Relaxed crystal structures

NaOH (P21/m), relaxed in r2SCAN+rVV10:
{"group": "P2_1/m", "cell": {"a": 3.327, "b": 3.47, "c": 5.142, "beta": 101.29}, "sites": [["Na", "2e", 0.692, 0.25, 0.8011], ["O", "2e", 0.7915, 0.25, 0.2579], ["H", "2e", 1.0073, 0.25, 0.413]]}

NaOH·H2O (P21/c), relaxed in r2SCAN:
{"group": "P2_1/c", "cell": {"a": 6.571, "b": 5.758, "c": 6.217, "beta": 109.49}, "sites": [["Na", "4e", 0.1892, 0.852, 0.9376], ["O", "4e", 0.3112, 0.9774, 0.6553], ["O", "4e", 0.1865, 0.3888, 0.7261], ["H", "4e", 0.4664, 0.9709, 0.6975], ["H", "4e", 0.245, 0.2293, 0.7075], ["H", "4e", 0.2384, 0.4259, 0.8941]]}

NaOH·H2O (P21/c), relaxed in r2SCAN+rVV10:
{"group": "P2_1/c", "cell": {"a": 6.467, "b": 5.712, "c": 6.2, "beta": 109.89}, "sites": [["Na", "4e", 0.1923, 0.8506, 0.9415], ["O", "4e", 0.3158, 0.9792, 0.6616], ["O", "4e", 0.1868, 0.3907, 0.7307], ["H", "4e", 0.4737, 0.9725, 0.7017], ["H", "4e", 0.2471, 0.2297, 0.7121], ["H", "4e", 0.2392, 0.4265, 0.9002]]}

NaO3 (Pcca), relaxed in r2SCAN+rVV10:
{"group": "Pcca", "cell": {"a": 6.119, "b": 5.512, "c": 5.95}, "sites": [["Na", "4c", 0, 0.1821, 0.25], ["O", "4c", 0, 0.6408, 0.25], ["O", "8f", 0.1328, 0.224, 0.6218]]}

NaOH·H2O (Pbca), relaxed in r2SCAN:
{"group": "Pbca", "cell": {"a": 12.545, "b": 5.763, "c": 5.938}, "sites": [["Na", "8c", 0.3307, 0.858, 0.0581], ["O", "8c", 0.4068, 0.9645, 0.7238], ["O", "8c", 0.3343, 0.3687, 0.8489], ["H", "8c", 0.4833, 0.9591, 0.7151], ["H", "8c", 0.3693, 0.2166, 0.8069], ["H", "8c", 0.3704, 0.4254, 0.9919]]}

NaOH·H2O (Pbca), relaxed in r2SCAN+rVV10:
{"group": "Pbca", "cell": {"a": 12.243, "b": 5.742, "c": 5.9}, "sites": [["Na", "8c", 0.3305, 0.8567, 0.0676], ["O", "8c", 0.4092, 0.9639, 0.7334], ["O", "8c", 0.3364, 0.368, 0.8562], ["H", "8c", 0.4876, 0.9549, 0.7232], ["H", "8c", 0.372, 0.2139, 0.8155], ["H", "8c", 0.3729, 0.4256, 1.0006]]}

NaOH·H2O (Pca21), relaxed in r2SCAN+rVV10:
{"group": "Pca2_1", "cell": {"a": 5.778, "b": 6.063, "c": 5.882}, "sites": [["Na", "4a", 0.8543, 0.154, 0.0676], ["O", "4a", 0.962, 0.3165, 0.7325], ["O", "4a", 0.3678, 0.1805, 0.8508], ["H", "4a", 0.9462, 0.4744, 0.7444], ["H", "4a", 0.2112, 0.2484, 0.8129], ["H", "4a", 0.4261, 0.2549, -0.0055]]}

NaOH·H2O (P21/c), relaxed in r2SCAN+rVV10:
{"group": "P2_1/c", "cell": {"a": 5.721, "b": 6.197, "c": 5.85, "beta": 102.21}, "sites": [["Na", "4e", 0.1089, 0.8611, 0.8024], ["O", "4e", 0.2686, 0.9562, 0.1845], ["O", "4e", 0.2212, 0.3619, 0.0848], ["H", "4e", 0.4372, 0.9214, 0.2254], ["H", "4e", 0.2686, 0.2051, 0.1037], ["H", "4e", 0.2631, 0.4234, 0.9404]]}

NaOH·H2O (Pbca), relaxed in r2SCAN+rVV10:
{"group": "Pbca", "cell": {"a": 11.24, "b": 6.185, "c": 5.876}, "sites": [["Na", "8c", 0.0541, 0.8617, 0.7834], ["O", "8c", 0.1322, 0.9566, 0.1347], ["O", "8c", 0.1123, 0.3663, 0.0396], ["H", "8c", 0.2161, 0.9237, 0.1184], ["H", "8c", 0.1337, 0.2089, 0.049], ["H", "8c", 0.131, 0.4267, 0.8845]]}

NaOH·H2O (P-1), relaxed in r2SCAN+rVV10:
{"group": "P-1", "cell": {"a": 3.354, "b": 5.556, "c": 5.911, "alpha": 68.92, "beta": 79.92, "gamma": 75.87}, "sites": [["Na", "2i", 0.1907, 0.0619, 0.211], ["O", "2i", 0.2008, 0.2547, 0.7921], ["O", "2i", 0.4452, 0.7156, 0.6451], ["H", "2i", 0.0729, 0.6372, 0.2192], ["H", "2i", 0.3581, 0.5412, 0.709], ["H", "2i", 0.391, 0.2822, 0.5163]]}
